Crystal record: MoZn2Cu (I4/mmm)

This crystal was modelled from VPd2Cu (I4/mmm; itself a constructed crystal) by replacing V by Mo, then replacing Pd by Zn.

How was it computed?
The geometry is from r2SCAN (VASP, 500 eV cutoff) under symmetry constraints. Values from PBEsol (VASP) follow a separate relaxation.

Computing times, on virtual CPUs of a shared Intel Xeon server
Method | k-points | One run
r2SCAN (VASP) | 14×14×14 | 4.3 min on 16 CPUs
PBEsol (VASP) | 14×14×14 | 4.1 min on 2 CPUs
One run is the wall time to compute the 4-atom cell from scratch, at fixed geometry with those k-points, plus any analysis of its bands, orbitals and charges, which differs between methods.

r2SCAN tends to overstate a metal's moments. The Fermi velocity is from interpolated bands, which at times puts it 10 to 20% too low. The density of states is a broadened average over interpolated bands, and can be 20% or more from the value at the Fermi level itself. Bulk MoZn2Cu was computed with parallel spins. At its relaxed geometry under PBEsol, the lower of two antiparallel starts ends within 15 meV per magnetic atom, so the true order is left open. That test may not hold for r2SCAN, which finds much larger moments.

Where are the atoms?
{"space_group": "I4/mmm (No. 139)", "abc_angstrom": [3.947, 3.947, 7.114], "angles": [90, 90, 90], "sites": [["Mo", "2a", 0, 0, 0], ["Cu", "2b", 0, 0, 0.5], ["Zn", "4d", 0, 0.5, 0.25]]}

What does the calculation predict?
Property | r2SCAN | PBEsol
Formation energy (eV/atom) | 0.273 | 0.285
Spin moment per atom (μB) | 0.31 | 0.19
Volume per atom (Å³) | 13.85 | 13.56
Density of states at E_F (states/eV per atom) | 0.51 | 0.74
Mean Fermi velocity (10⁵ m/s) | 3.9 | 2.6

It has no band gap in r2SCAN, and the states at the Fermi level are mainly Mo d. The machine-learned potential MACE-MPA-0 has no result, as it relaxes the crystal to another structure.

What is known of its stability?
In r2SCAN it is unstable against its elements.